Relaxed point defects in Ca3N2 (Ia-3)

Each is one defect in a periodic cell, named by the atoms that it adds and removes. Nearby atoms may have rearranged, and its site needn't be the most stable one. Unless it was free, the lattice is the bulk crystal's, which may come from another functional.

One interstitial N atom (Ca48N33, charge -2, atomic moments summing to 0.7 μB), loosely relaxed in r2SCAN:
81
Lattice="0 0 -11.402 0 11.402 0 11.402 0 0" pbc="T T T"
N 8.547 8.068 -11.397
Ca 3.908 1.484 -10.289
Ca 7.297 4.187 -10.293
Ca 1.592 7.176 -10.292
Ca 9.786 9.833 -10.3
N 1.316 1.311 -10.089
Ca 10.394 1.535 -9.871
Ca 1.117 3.904 -9.915
Ca 6.818 7.288 -9.877
Ca 4.627 9.794 -9.855
Ca 1.532 10.389 -9.863
Ca 7.178 1.107 -9.814
Ca 4.209 4.622 -9.84
Ca 9.909 6.753 -9.801
N 5.685 2.864 -8.979
N 11.389 8.518 -8.982
N 2.425 5.682 -8.536
N 8.093 5.703 -8.541
N 8.972 11.389 -8.533
N 3.483 11.306 -8.444
N 5.74 8.511 -8.081
N 11.307 2.955 -7.921
Ca 1.485 1.111 -7.496
Ca 4.198 6.776 -7.291
Ca 7.211 10.31 -7.287
Ca 4.627 1.562 -7.195
Ca 6.778 4.109 -7.206
Ca 9.865 4.657 -7.238
Ca 1.111 7.294 -7.213
Ca 10.306 9.818 -7.221
Ca 9.796 1.543 -6.777
Ca 1.565 4.204 -6.78
Ca 7.308 7.215 -6.781
Ca 4.167 9.86 -6.744
N 2.869 2.422 -5.721
N 8.515 3.32 -5.667
N 5.716 5.713 -5.689
N 11.398 5.753 -5.668
N 2.863 8.089 -5.695
N 8.564 9.007 -5.69
N 11.387 11.393 -5.712
N 5.739 11.392 -5.649
Ca 7.291 1.525 -4.59
Ca 4.117 4.19 -4.626
Ca 9.809 7.23 -4.587
Ca 1.604 9.905 -4.647
Ca 1.113 1.59 -4.226
Ca 10.315 4.114 -4.194
Ca 4.624 7.304 -4.184
Ca 6.819 9.802 -4.172
Ca 4.193 1.108 -4.109
Ca 7.218 4.618 -4.098
Ca 1.526 6.812 -4.111
Ca 9.906 10.318 -4.087
N 5.71 2.857 -3.307
N 0.009 8.543 -3.332
N 8.069 0.006 -2.86
N 3.324 5.732 -2.892
N 2.423 11.389 -2.885
N 9.01 5.712 -2.844
N 11.391 2.867 -2.431
N 5.718 8.559 -2.392
Ca 9.834 1.099 -1.617
Ca 1.547 4.624 -1.609
Ca 7.234 6.814 -1.597
Ca 1.107 9.783 -1.569
Ca 4.182 10.3 -1.586
Ca 6.759 1.599 -1.491
Ca 4.662 4.163 -1.539
Ca 10.323 7.31 -1.498
Ca 9.819 4.181 -1.1
Ca 4.118 7.205 -1.091
Ca 7.318 9.905 -1.082
Ca 1.542 1.528 -1.011
N 11.183 11.178 -0.223
N 2.959 3.48 -0.096
N 8.523 2.42 -0.012
N 5.761 5.733 -0.008
N 11.397 5.684 -0.015
N 2.874 8.968 -0.011
N 5.687 11.382 -0.009

One interstitial Ca atom (Ca49N32, charge +2), relaxed in r2SCAN:
81
Lattice="0 0 -11.402 0 11.402 0 11.402 0 0" pbc="T T T"
N 8.547 8.132 -11.395
N 2.733 3.179 -11.25
N 0.194 0.185 -11.214
Ca 4.376 1.524 -10.437
Ca 7.286 4.192 -10.33
Ca 1.601 7.225 -10.345
Ca 9.822 9.917 -10.284
Ca 10.124 1.638 -9.868
Ca 0.969 4.369 -9.879
Ca 6.772 7.299 -9.9
Ca 4.619 9.813 -9.932
Ca 7.232 1.057 -9.808
Ca 1.627 1.622 -9.78
Ca 4.165 4.602 -9.781
Ca 9.85 6.835 -9.822
Ca 1.541 10.115 -9.764
N 5.734 2.841 -9.023
N 11.379 8.528 -8.997
N 3.182 0.15 -8.675
N 2.382 5.727 -8.56
N 8.113 5.688 -8.561
N 8.99 11.389 -8.545
N 0.156 2.726 -8.223
N 5.666 8.577 -8.126
Ca 9.886 4.598 -7.295
Ca 4.18 6.802 -7.307
Ca 7.213 10.289 -7.298
Ca 4.607 1.62 -7.243
Ca 6.809 4.096 -7.227
Ca 1.079 7.279 -7.208
Ca 10.287 9.772 -7.191
Ca 1.528 0.963 -7.032
Ca 9.82 1.47 -6.788
Ca 1.627 4.158 -6.799
Ca 7.284 7.2 -6.806
Ca 4.11 9.882 -6.804
N 2.847 2.377 -5.674
N 8.582 3.273 -5.739
N 0.004 5.657 -5.727
N 5.683 5.678 -5.726
N 2.848 8.108 -5.713
N 8.539 8.973 -5.703
N 5.68 11.397 -5.746
N 11.362 11.371 -5.642
Ca 7.304 1.499 -4.633
Ca 4.103 4.175 -4.6
Ca 9.803 7.193 -4.616
Ca 1.585 9.845 -4.567
Ca 1.061 1.592 -4.177
Ca 10.297 4.104 -4.197
Ca 4.604 7.276 -4.202
Ca 6.792 9.799 -4.206
Ca 4.201 1.071 -4.123
Ca 7.207 4.598 -4.126
Ca 1.509 6.768 -4.104
Ca 9.876 10.274 -4.085
N 5.695 2.842 -3.295
N 0.014 8.541 -3.269
N 8.14 0.007 -2.858
N 8.983 5.697 -2.867
N 2.41 11.374 -2.875
N 3.283 5.661 -2.826
N 11.397 2.858 -2.421
N 5.703 8.534 -2.428
Ca 9.927 1.118 -1.586
Ca 6.839 1.579 -1.558
Ca 1.477 4.615 -1.586
Ca 7.201 6.786 -1.606
Ca 4.218 10.284 -1.629
Ca 4.605 4.105 -1.52
Ca 10.281 7.317 -1.531
Ca 1.125 9.817 -1.485
Ca 1.644 1.534 -1.285
Ca 9.781 4.209 -1.118
Ca 4.111 7.205 -1.112
Ca 7.321 9.87 -1.127
N 8.535 2.403 -0.03
N 5.662 5.675 -0.003
N 11.377 5.762 -0.041
N 2.864 8.981 -0.014
N 5.766 11.36 -0.028

N in place of one Ca atom (Ca47N33, charge +1), loosely relaxed in r2SCAN:
80
Lattice="0 0 -11.402 0 11.402 0 11.402 0 0" pbc="T T T"
N 8.512 2.387 -11.398
N 0.013 5.769 -11.388
Ca 4.061 1.527 -10.337
Ca 7.279 4.199 -10.319
Ca 1.601 7.242 -10.299
Ca 9.79 9.905 -10.335
Ca 10.299 1.607 -9.893
Ca 1.078 4.125 -9.883
Ca 6.799 7.302 -9.903
Ca 4.587 9.824 -9.897
Ca 7.196 1.091 -9.841
Ca 4.185 4.622 -9.816
Ca 9.889 6.809 -9.814
Ca 1.487 10.394 -9.765
N 5.705 2.864 -9.055
N 0.006 8.568 -9.045
N 2.399 5.717 -8.557
N 8.108 5.694 -8.551
N 8.978 11.396 -8.58
N 3.297 0.002 -8.54
N 0.016 2.83 -8.079
N 5.689 8.562 -8.123
Ca 4.665 1.585 -7.308
Ca 9.898 4.592 -7.271
Ca 4.203 6.79 -7.302
Ca 10.249 9.741 -7.273
Ca 7.198 10.308 -7.298
Ca 6.798 4.102 -7.214
Ca 1.089 7.279 -7.224
Ca 1.55 1.126 -7.105
Ca 9.835 1.471 -6.802
Ca 1.625 4.193 -6.793
Ca 7.298 7.216 -6.804
Ca 4.108 9.885 -6.806
N 3.072 2.509 -5.839
N 11.381 11.19 -5.839
N 5.671 0.006 -5.691
N 8.589 3.256 -5.694
N 0.034 5.684 -5.678
N 5.746 5.736 -5.689
N 2.845 8.101 -5.708
N 8.527 8.986 -5.689
Ca 1.471 9.802 -4.765
Ca 7.307 1.508 -4.611
Ca 4.145 4.28 -4.624
Ca 9.812 7.16 -4.615
Ca 4.204 1.262 -4.268
Ca 10.464 3.943 -4.184
Ca 4.623 7.331 -4.193
Ca 6.776 9.822 -4.191
Ca 7.286 4.59 -4.114
Ca 1.524 6.79 -4.095
Ca 9.868 10.305 -4.13
N 1.589 0.857 -3.668
N 5.686 2.861 -3.311
N 0.025 8.59 -3.288
N 2.245 0.114 -3.003
N 8.099 0.006 -2.869
N 9.003 5.703 -2.853
N 3.316 5.741 -2.847
N 5.664 8.6 -2.389
N 11.322 2.963 -2.16
Ca 9.85 1.128 -1.611
Ca 1.505 4.697 -1.564
Ca 7.185 6.798 -1.617
Ca 4.228 10.306 -1.587
Ca 6.766 1.608 -1.531
Ca 4.603 4.126 -1.519
Ca 10.272 7.272 -1.532
Ca 0.96 9.675 -1.381
Ca 1.46 1.667 -1.078
Ca 4.088 7.228 -1.097
Ca 7.299 9.915 -1.103
Ca 9.751 4.238 -1.049
N 0.01 0.014 -0.066
N 5.636 0.008 -0.052
N 2.833 9.072 -0.063
N 2.831 3.314 -0.015
N 5.68 5.733 -0.009
N 8.542 8.122 -0.032

N in place of one Ca atom (Ca47N33, charge -1, atomic moments summing to 1.2 μB), loosely relaxed in r2SCAN:
80
Lattice="0 0 -11.402 0 11.402 0 11.402 0 0" pbc="T T T"
N 0.002 5.649 -11.394
N 2.899 8.956 -11.355
N 5.735 11.364 -11.394
Ca 4.077 1.473 -10.363
Ca 7.314 4.169 -10.341
Ca 1.618 7.217 -10.28
Ca 9.83 9.845 -10.324
Ca 10.355 1.554 -9.877
Ca 1.119 4.054 -9.881
Ca 6.806 7.268 -9.905
Ca 4.613 9.798 -9.868
Ca 7.217 1.068 -9.842
Ca 4.218 4.587 -9.826
Ca 9.902 6.753 -9.831
Ca 1.516 10.35 -9.767
N 5.727 2.842 -9.08
N 0.002 8.513 -9.066
N 2.421 5.693 -8.579
N 8.105 5.674 -8.585
N 3.308 11.394 -8.553
N 8.977 11.363 -8.611
N 0.003 2.838 -8.099
N 5.713 8.526 -8.114
Ca 9.885 4.582 -7.367
Ca 4.659 1.578 -7.283
Ca 4.197 6.792 -7.302
Ca 10.259 9.719 -7.278
Ca 7.197 10.289 -7.305
Ca 6.767 4.097 -7.235
Ca 1.094 7.32 -7.223
Ca 1.53 1.125 -7.085
Ca 9.839 1.429 -6.801
Ca 1.626 4.203 -6.805
Ca 7.309 7.189 -6.809
Ca 4.089 9.883 -6.794
N 3.072 2.563 -5.915
N 11.346 11.189 -5.898
N 8.538 3.264 -5.756
N 11.368 5.741 -5.767
N 5.745 5.726 -5.703
N 2.853 8.097 -5.709
N 8.517 8.971 -5.701
N 5.677 11.373 -5.718
Ca 7.212 1.488 -4.62
Ca 4.141 4.231 -4.647
Ca 9.808 7.215 -4.613
Ca 1.564 10.039 -4.582
Ca 10.363 4.064 -4.383
Ca 3.981 1.177 -4.178
Ca 4.636 7.326 -4.193
Ca 6.778 9.797 -4.195
Ca 9.918 10.335 -4.171
Ca 7.241 4.575 -4.137
Ca 1.521 6.844 -4.125
N 5.689 2.857 -3.298
N 11.392 8.554 -3.275
N 9.041 5.629 -2.88
N 8.043 11.35 -2.861
N 3.369 5.782 -2.848
N 2.546 11.255 -2.763
N 10.967 2.421 -2.605
N 0.449 3.328 -2.623
N 5.767 8.501 -2.389
Ca 7.249 6.737 -1.62
Ca 4.263 10.28 -1.602
Ca 9.748 0.841 -1.494
Ca 6.753 1.567 -1.536
Ca 4.658 4.109 -1.541
Ca 1.695 4.856 -1.472
Ca 10.333 7.265 -1.525
Ca 1.173 9.759 -1.49
Ca 1.617 1.488 -1.387
Ca 9.837 4.147 -1.151
Ca 4.186 7.234 -1.08
Ca 7.294 9.828 -1.097
N 2.857 3.29 -0.061
N 8.593 2.372 -0.026
N 5.737 5.674 -0.023
N 8.581 8.061 -0.024
N 0.036 11.394 -0.031

N in place of one Ca atom (Ca47N33, charge -3), relaxed in r2SCAN:
80
Lattice="0 0 -11.402 0 11.402 0 11.402 0 0" pbc="T T T"
N 8.475 2.398 -11.361
N 5.685 5.699 -11.375
N 0.012 5.772 -11.37
N 8.554 8.087 -11.382
N 5.756 11.364 -11.371
N 2.897 8.956 -11.337
Ca 4.071 1.475 -10.363
Ca 9.833 9.886 -10.35
Ca 7.25 4.162 -10.279
Ca 1.605 7.205 -10.293
Ca 10.328 1.587 -9.964
Ca 1.067 4.068 -9.954
Ca 6.8 7.278 -9.878
Ca 4.616 9.789 -9.871
Ca 7.214 1.08 -9.81
Ca 4.159 4.563 -9.807
Ca 9.912 6.786 -9.79
Ca 1.499 10.336 -9.779
N 5.703 2.85 -9.037
N 0.004 8.521 -9.04
N 2.403 5.698 -8.557
N 3.315 11.366 -8.561
N 8.977 11.367 -8.6
N 8.1 5.68 -8.533
N 11.389 2.832 -8.125
N 5.71 8.523 -8.093
Ca 4.675 1.547 -7.289
Ca 9.884 4.564 -7.262
Ca 4.192 6.771 -7.287
Ca 10.258 9.708 -7.289
Ca 7.207 10.29 -7.287
Ca 6.766 4.082 -7.189
Ca 1.094 7.308 -7.203
Ca 1.548 1.119 -7.122
Ca 9.864 1.42 -6.807
Ca 1.614 4.177 -6.811
Ca 7.302 7.193 -6.773
Ca 4.096 9.87 -6.785
N 3.109 2.556 -5.967
N 11.399 11.15 -5.952
N 8.536 3.229 -5.717
N 0.002 5.716 -5.703
N 5.742 5.717 -5.68
N 2.876 8.08 -5.714
N 8.523 8.972 -5.695
N 5.687 11.356 -5.705
Ca 7.199 1.498 -4.609
Ca 4.127 4.208 -4.633
Ca 9.802 7.184 -4.581
Ca 1.589 10.007 -4.6
Ca 3.927 1.198 -4.151
Ca 10.448 3.928 -4.171
Ca 4.627 7.313 -4.171
Ca 6.815 9.807 -4.177
Ca 9.965 10.36 -4.164
Ca 7.278 4.578 -4.099
Ca 1.527 6.843 -4.108
N 5.673 2.859 -3.276
N 11.4 8.56 -3.293
N 0.393 2.436 -2.994
N 8.11 0.011 -2.877
N 3.308 5.754 -2.846
N 8.931 5.767 -2.842
N 2.614 11.154 -2.795
N 5.767 8.522 -2.389
N 11.061 3.154 -2.033
Ca 9.954 1.154 -1.674
Ca 1.469 4.55 -1.634
Ca 7.201 6.799 -1.587
Ca 4.298 10.251 -1.573
Ca 6.8 1.585 -1.508
Ca 4.579 4.113 -1.524
Ca 10.319 7.311 -1.514
Ca 1.175 9.752 -1.504
Ca 1.639 1.439 -1.403
Ca 4.104 7.202 -1.074
Ca 7.364 9.896 -1.093
Ca 9.644 4.328 -0.966
N 0.004 11.351 -0.059
N 2.868 3.282 -0.032

N in place of one Ca atom (Ca47N33, charge -2, atomic moments summing to 0.6 μB), loosely relaxed in r2SCAN:
80
Lattice="0 0 -11.402 0 11.402 0 11.402 0 0" pbc="T T T"
N 0.006 5.673 -11.37
N 2.892 8.96 -11.359
N 5.734 11.377 -11.391
Ca 4.052 1.482 -10.38
Ca 7.339 4.169 -10.342
Ca 1.607 7.22 -10.281
Ca 9.828 9.84 -10.329
Ca 10.339 1.559 -9.895
Ca 1.12 4.056 -9.886
Ca 6.808 7.276 -9.898
Ca 4.608 9.802 -9.877
Ca 7.219 1.083 -9.834
Ca 4.217 4.581 -9.816
Ca 9.905 6.754 -9.823
Ca 1.501 10.337 -9.775
N 5.735 2.845 -9.078
N 0 8.509 -9.046
N 2.418 5.704 -8.567
N 8.106 5.68 -8.573
N 3.299 11.384 -8.558
N 8.972 11.359 -8.605
N 0.006 2.821 -8.1
N 5.709 8.531 -8.112
Ca 4.662 1.574 -7.305
Ca 9.882 4.567 -7.335
Ca 4.196 6.787 -7.295
Ca 10.257 9.714 -7.276
Ca 7.197 10.293 -7.297
Ca 6.782 4.085 -7.241
Ca 1.1 7.321 -7.21
Ca 1.54 1.123 -7.092
Ca 9.83 1.429 -6.811
Ca 1.63 4.194 -6.813
Ca 7.31 7.188 -6.807
Ca 4.087 9.882 -6.799
N 3.085 2.559 -5.921
N 11.349 11.192 -5.903
N 8.533 3.247 -5.766
N 11.379 5.731 -5.771
N 5.753 5.713 -5.71
N 2.864 8.094 -5.706
N 8.52 8.962 -5.701
N 5.672 11.374 -5.718
Ca 7.228 1.48 -4.62
Ca 4.15 4.226 -4.634
Ca 9.811 7.192 -4.607
Ca 1.561 10.014 -4.593
Ca 10.404 4.01 -4.313
Ca 3.981 1.181 -4.178
Ca 4.647 7.32 -4.194
Ca 6.778 9.789 -4.202
Ca 9.918 10.329 -4.169
Ca 7.27 4.562 -4.136
Ca 1.519 6.813 -4.124
N 5.693 2.845 -3.301
N 11.398 8.547 -3.28
N 8.997 5.671 -2.875
N 3.4 5.797 -2.854
N 8.024 11.33 -2.877
N 2.545 11.247 -2.797
N 10.958 2.419 -2.557
N 0.479 3.391 -2.583
N 5.762 8.515 -2.395
Ca 7.24 6.752 -1.621
Ca 4.261 10.289 -1.602
Ca 9.752 0.865 -1.526
Ca 1.536 1.554 -1.498
Ca 6.765 1.569 -1.539
Ca 4.648 4.111 -1.539
Ca 1.703 4.855 -1.476
Ca 10.327 7.262 -1.518
Ca 1.16 9.782 -1.49
Ca 9.873 4.127 -1.212
Ca 4.192 7.24 -1.078
Ca 7.292 9.837 -1.098
N 8.573 2.377 -0.016
N 2.886 3.317 -0.022
N 5.742 5.682 -0.007
N 8.567 8.063 -0.014
N 11.401 11.358 -0.015

Ca in place of one N atom (Ca49N31, charge +1), loosely relaxed in r2SCAN:
80
Lattice="0 0 -11.402 0 11.402 0 11.402 0 0" pbc="T T T"
N 5.585 0.079 -11.351
N 5.755 5.734 -11.358
N 2.84 9.011 -11.378
N 0.055 5.587 -11.322
Ca 4.042 1.55 -10.253
Ca 7.312 4.195 -10.271
Ca 1.631 7.174 -10.281
Ca 9.765 9.832 -10.263
Ca 1.148 4.04 -9.854
Ca 7.174 1.121 -9.772
Ca 10.248 1.719 -9.789
Ca 4.225 4.638 -9.787
Ca 9.923 6.75 -9.793
Ca 6.822 7.296 -9.846
Ca 4.602 9.819 -9.815
Ca 1.613 10.247 -9.681
N 5.718 2.883 -8.958
N 0 8.532 -9.014
N 9.01 0.026 -8.559
N 2.44 5.715 -8.521
N 8.121 5.741 -8.531
N 3.357 11.368 -8.478
N 5.757 8.574 -8.071
N 11.367 2.926 -8.045
Ca 1.55 1.15 -7.36
Ca 9.908 4.664 -7.25
Ca 4.219 6.812 -7.26
Ca 10.357 9.841 -7.285
Ca 7.24 10.361 -7.269
Ca 4.639 1.615 -7.177
Ca 6.815 4.138 -7.178
Ca 1.133 7.311 -7.205
Ca 9.821 1.587 -6.799
Ca 1.616 4.225 -6.763
Ca 7.324 7.261 -6.757
Ca 4.151 9.91 -6.737
N 0.082 0.051 -5.819
N 5.736 0.043 -5.652
N 2.884 2.444 -5.685
N 5.749 5.747 -5.659
N 0.046 5.751 -5.67
N 2.871 8.125 -5.658
N 8.579 3.331 -5.642
N 8.596 9.09 -5.644
Ca 9.841 7.228 -4.664
Ca 1.609 9.926 -4.65
Ca 7.293 1.557 -4.583
Ca 4.143 4.224 -4.591
Ca 9.962 10.564 -4.378
Ca 1.121 1.631 -4.23
Ca 10.366 4.136 -4.162
Ca 6.738 9.84 -4.173
Ca 4.197 1.128 -4.092
Ca 7.258 4.645 -4.082
Ca 1.556 6.818 -4.11
Ca 4.646 7.318 -4.142
N 5.742 2.87 -3.278
N 11.279 8.634 -3.258
N 2.384 0.002 -2.868
N 3.326 5.756 -2.826
N 9.088 5.756 -2.809
N 8.144 11.278 -2.77
N 0.026 2.84 -2.391
N 5.756 8.594 -2.313
Ca 9.167 9.168 -2.234
Ca 9.833 1.135 -1.633
Ca 1.584 4.603 -1.581
Ca 7.228 6.739 -1.562
Ca 1.134 9.773 -1.566
Ca 4.115 10.358 -1.561
Ca 6.752 1.608 -1.478
Ca 4.667 4.153 -1.492
Ca 10.565 7.023 -1.443
Ca 1.72 1.614 -1.153
Ca 9.844 4.119 -1.044
Ca 4.134 7.238 -1.04
Ca 7.025 9.959 -0.838
N 8.635 8.141 -0.124
N 8.534 2.387 0
N 2.927 3.358 -0.035

Ca in place of one N atom (Ca49N31, charge +3), relaxed in r2SCAN:
80
Lattice="0 0 -11.402 0 11.402 0 11.402 0 0" pbc="T T T"
N 8.523 2.355 -11.38
N 0.028 5.636 -11.38
N 2.862 8.945 -11.394
N 5.684 11.377 -11.379
Ca 4.165 1.575 -10.437
Ca 7.289 4.162 -10.346
Ca 1.592 7.138 -10.321
Ca 9.792 9.836 -10.327
Ca 4.17 4.714 -10.106
Ca 4.69 9.673 -9.996
Ca 10.3 1.54 -9.889
Ca 1.096 4.01 -9.887
Ca 6.836 7.249 -9.937
Ca 1.443 10.188 -9.89
Ca 7.234 1.034 -9.822
Ca 9.899 6.746 -9.83
N 0.035 8.47 -9.006
N 5.535 2.885 -8.905
N 8.105 5.655 -8.585
N 8.999 11.354 -8.563
N 2.51 5.499 -8.461
N 11.367 2.811 -8.084
N 5.705 8.543 -8.13
Ca 4.063 4.016 -7.378
Ca 4.151 6.919 -7.375
Ca 1.441 1.106 -7.275
Ca 6.978 4.013 -7.26
Ca 9.866 4.6 -7.31
Ca 7.277 10.212 -7.309
Ca 4.79 1.308 -7.198
Ca 1.078 7.243 -7.193
Ca 10.336 9.753 -7.226
Ca 9.783 1.459 -6.789
Ca 7.284 7.129 -6.842
Ca 1.332 4.151 -6.684
Ca 4.201 9.75 -6.654
N 2.989 2.432 -5.916
N 5.496 5.449 -5.93
N 8.559 3.247 -5.694
N 11.34 5.69 -5.697
N 2.854 8.061 -5.707
N 8.554 8.914 -5.736
N 5.73 11.285 -5.688
N 0.025 11.394 -5.712
Ca 7.328 1.441 -4.592
Ca 9.786 7.176 -4.6
Ca 1.591 9.848 -4.624
Ca 4.061 4.097 -4.456
Ca 1.081 1.535 -4.171
Ca 10.265 4.064 -4.164
Ca 4.584 7.202 -4.241
Ca 6.837 9.724 -4.184
Ca 4.223 1.025 -4.121
Ca 7.185 4.525 -4.137
Ca 1.489 6.759 -4.097
Ca 9.901 10.256 -4.113
N 5.707 2.779 -3.31
N 0.007 8.513 -3.307
N 8.972 5.635 -2.866
N 3.302 5.665 -2.86
N 8.113 11.345 -2.852
N 2.417 11.382 -2.894
N 5.684 8.504 -2.457
N 0.008 2.794 -2.415
Ca 9.893 1.04 -1.598
Ca 4.653 4.07 -1.569
Ca 1.504 4.568 -1.609
Ca 7.232 6.767 -1.641
Ca 4.19 10.276 -1.633
Ca 6.817 1.541 -1.53
Ca 10.316 7.245 -1.517
Ca 1.089 9.766 -1.548
Ca 4.119 7.199 -1.166
Ca 1.599 1.463 -1.111
Ca 9.802 4.139 -1.088
Ca 7.301 9.838 -1.119
N 2.88 3.277 -0.062
N 5.745 5.676 -0.083
N 8.56 8.065 -0.021
N 0.009 11.343 -0.004

Ca in place of one N atom (Ca49N31, charge +5), loosely relaxed in r2SCAN:
80
Lattice="0 0 -11.402 0 11.402 0 11.402 0 0" pbc="T T T"
N 8.51 8.132 -11.366
N 2.809 9.109 -11.375
Ca 1.494 7.222 -10.493
Ca 4.089 1.589 -10.338
Ca 7.212 4.21 -10.335
Ca 9.643 9.77 -10.162
Ca 1.511 10.602 -10.162
Ca 4.73 9.872 -9.965
Ca 1.056 4.151 -9.945
Ca 9.811 6.721 -9.877
Ca 6.727 7.29 -9.875
Ca 7.156 1.125 -9.845
Ca 10.099 1.832 -9.788
Ca 4.137 4.679 -9.832
N 0.2 8.79 -9.074
N 5.623 2.858 -9.027
N 9.015 0.041 -8.634
N 8.07 5.698 -8.581
N 2.305 5.853 -8.631
N 3.155 11.18 -8.576
Ca 2.491 8.878 -8.273
N 11.371 2.872 -8.144
N 5.592 8.568 -8.092
Ca 1.451 1.062 -7.357
Ca 9.805 4.563 -7.285
Ca 4.185 6.685 -7.273
Ca 7.281 10.338 -7.315
Ca 4.577 1.597 -7.247
Ca 6.744 4.105 -7.213
Ca 0.776 7.048 -7.247
Ca 10.366 9.877 -7.222
Ca 9.755 1.517 -6.754
Ca 1.577 4.132 -6.838
Ca 7.261 7.218 -6.807
Ca 4.348 9.943 -6.612
N 2.682 8.19 -6.012
N 2.824 2.361 -5.771
N 8.578 9.011 -5.772
N 11.36 0.034 -5.734
N 5.795 0.071 -5.724
N 8.512 3.311 -5.7
N 11.352 5.592 -5.698
N 5.644 5.718 -5.677
Ca 1.541 9.926 -4.787
Ca 7.274 1.572 -4.596
Ca 4.054 4.191 -4.612
Ca 9.745 7.183 -4.641
Ca 1.04 1.606 -4.299
Ca 4.187 1.115 -4.168
Ca 10.248 4.113 -4.182
Ca 1.49 6.798 -4.239
Ca 4.595 7.319 -4.183
Ca 6.857 9.83 -4.2
Ca 7.163 4.629 -4.103
Ca 9.889 10.3 -4.139
N 0.005 8.517 -3.402
N 5.611 2.871 -3.298
N 8.113 0.032 -2.867
N 8.949 5.737 -2.851
N 3.249 5.817 -2.875
N 2.378 11.38 -2.896
N 0.004 2.85 -2.42
N 5.679 8.613 -2.428
Ca 9.761 1.263 -1.773
Ca 1.334 9.549 -1.823
Ca 1.438 4.75 -1.656
Ca 7.168 6.829 -1.607
Ca 10.232 7.339 -1.573
Ca 4.247 10.392 -1.63
Ca 6.716 1.65 -1.534
Ca 4.574 4.203 -1.544
Ca 1.834 1.767 -1.429
Ca 9.758 4.253 -1.12
Ca 4.119 7.282 -1.09
Ca 7.296 9.94 -1.116
N 8.538 2.42 -0.052
N 11.319 5.745 -0.052
N 5.671 0.08 -0.024
N 2.826 3.358 -0.039
N 5.651 5.752 -0.005

Ca in place of one N atom (Ca49N31, charge +2, atomic moments summing to 0.3 μB), relaxed in r2SCAN:
80
Lattice="0 0 -11.402 0 11.402 0 11.402 0 0" pbc="T T T"
N 5.581 0.082 -11.356
N 8.55 2.384 -11.397
N 5.751 5.734 -11.356
N 2.826 9.01 -11.381
N 0.049 5.582 -11.321
Ca 7.306 4.198 -10.268
Ca 1.628 7.172 -10.28
Ca 9.766 9.84 -10.265
Ca 4.045 1.54 -10.24
Ca 1.161 4.045 -9.861
Ca 6.831 7.295 -9.851
Ca 7.171 1.12 -9.774
Ca 10.253 1.711 -9.798
Ca 4.23 4.634 -9.781
Ca 9.929 6.758 -9.788
Ca 4.601 9.827 -9.825
Ca 1.602 10.253 -9.69
N 5.721 2.878 -8.956
N 0.003 8.55 -9.019
N 9.008 0.02 -8.574
N 2.445 5.719 -8.524
N 8.134 5.738 -8.532
N 3.341 11.367 -8.477
N 11.367 2.925 -8.06
N 5.757 8.58 -8.086
Ca 1.541 1.162 -7.357
Ca 4.228 6.814 -7.261
Ca 10.349 9.836 -7.281
Ca 7.232 10.355 -7.266
Ca 4.635 1.62 -7.173
Ca 6.816 4.139 -7.173
Ca 9.915 4.666 -7.246
Ca 1.135 7.306 -7.205
Ca 9.828 1.577 -6.801
Ca 1.621 4.23 -6.768
Ca 7.324 7.258 -6.763
Ca 4.158 9.915 -6.737
N 0.085 0.046 -5.821
N 5.736 0.048 -5.652
N 2.881 2.446 -5.683
N 0.049 5.75 -5.667
N 2.869 8.136 -5.664
N 8.584 3.317 -5.645
N 5.757 5.754 -5.647
N 8.594 9.087 -5.637
Ca 9.845 7.222 -4.666
Ca 7.296 1.553 -4.572
Ca 4.141 4.229 -4.587
Ca 1.614 9.93 -4.642
Ca 9.971 10.56 -4.383
Ca 1.123 1.628 -4.231
Ca 10.358 4.137 -4.168
Ca 6.735 9.843 -4.181
Ca 4.196 1.134 -4.096
Ca 7.258 4.638 -4.078
Ca 1.553 6.829 -4.107
Ca 4.639 7.324 -4.146
N 5.74 2.868 -3.267
N 11.276 8.633 -3.248
N 2.38 0.005 -2.851
N 3.316 5.757 -2.821
N 9.086 5.765 -2.81
N 8.152 11.275 -2.77
N 0.02 2.826 -2.392
N 5.765 8.593 -2.316
Ca 9.162 9.162 -2.24
Ca 9.837 1.137 -1.635
Ca 1.577 4.6 -1.576
Ca 7.223 6.737 -1.557
Ca 1.136 9.767 -1.561
Ca 4.12 10.348 -1.566
Ca 6.76 1.614 -1.472
Ca 4.665 4.156 -1.487
Ca 10.559 7.018 -1.433
Ca 1.712 1.605 -1.149
Ca 9.837 4.122 -1.053
Ca 4.135 7.234 -1.046
Ca 7.018 9.969 -0.843
N 8.634 8.154 -0.126
N 2.926 3.342 -0.033
